Relaxed surfaces of RuSiBe (I4mm)

Miller indices refer to the conventional cell with roughly a = 2.9 Å, c = 7.3 Å. A slab's termination, or an adsorbate's site, needn't be the most stable one. Unless it was free, the lattice is the bulk crystal's, which may come from another functional.

A (110) slab (7 Be, 7 Ru and 7 Si atoms), relaxed in r2SCAN:
21
Lattice="4.1841 0 0 -2.092 3.8092 0 0 0 26.9722" pbc="T T F"
Be 2.092 1.201 7.235
Si 0 2.437 7.222
Ru 2.092 3.744 7.294
Be 0 1.178 9.274
Si 2.092 2.464 9.307
Ru 0 3.76 9.327
Be 2.092 1.201 11.392
Si 0 2.458 11.395
Ru 2.092 3.764 11.4
Be 0 1.2 13.486
Si 2.092 2.463 13.486
Ru 0 3.763 13.486
Be 2.092 1.201 15.58
Si 0 2.458 15.577
Ru 2.092 3.764 15.573
Ru 0 3.76 17.645
Be 0 1.178 17.698
Si 2.092 2.464 17.665
Be 2.092 1.201 19.737
Ru 2.092 3.744 19.678
Si 0 2.437 19.75

A (001) slab (4 Be, 4 Ru and 4 Si atoms), relaxed in r2SCAN with the first 4 atoms held:
12
Lattice="2.9586 0 0 0 2.9586 0 0 0 28.3936" pbc="T T F"
Ru 0 0 12.319
Be 1.479 1.479 13.565
Si 0 0 14.828
Ru 1.479 1.479 16.128
Si 0 0 7.282
Ru 1.479 1.479 8.587
Be 0 0 9.761
Si 1.479 1.479 11.029
Be 0 0 17.385
Si 1.479 1.479 18.637
Ru 0 0 19.909
Be 1.479 1.479 21.057

A (211) slab (10 Be, 10 Ru and 10 Si atoms), relaxed in r2SCAN with the first 12 atoms held:
30
Lattice="4.3459 0 0 1.3247 5.8854 0 0 0 27.0204" pbc="T T F"
Be 4.385 0.763 11.121
Ru 2.285 1.917 11.559
Si 4.485 3.046 11.989
Be 2.37 4.191 12.424
Ru 4.617 5.344 12.863
Si 1.146 0.588 13.292
Be 3.377 1.734 13.728
Ru 1.278 2.887 14.167
Si 3.478 4.016 14.596
Be 1.363 5.162 15.032
Ru 2.285 0.429 15.47
Si 4.485 1.559 15.9
Be 4.311 2.465 7.6
Ru 2.242 3.417 7.743
Si 4.485 4.669 8.013
Be 2.372 5.631 8.477
Ru 3.349 0.939 8.982
Si 1.225 2.016 9.379
Be 3.384 3.237 9.754
Ru 1.271 4.376 10.269
Si 3.48 5.49 10.692
Be 2.361 2.704 16.346
Ru 4.611 3.852 16.754
Si 2.46 4.975 17.198
Be 3.288 0.284 17.648
Ru 1.202 1.415 18.076
Si 3.45 2.58 18.522
Be 1.349 3.578 18.943
Ru 3.625 4.83 19.295
Si 1.443 5.787 19.6
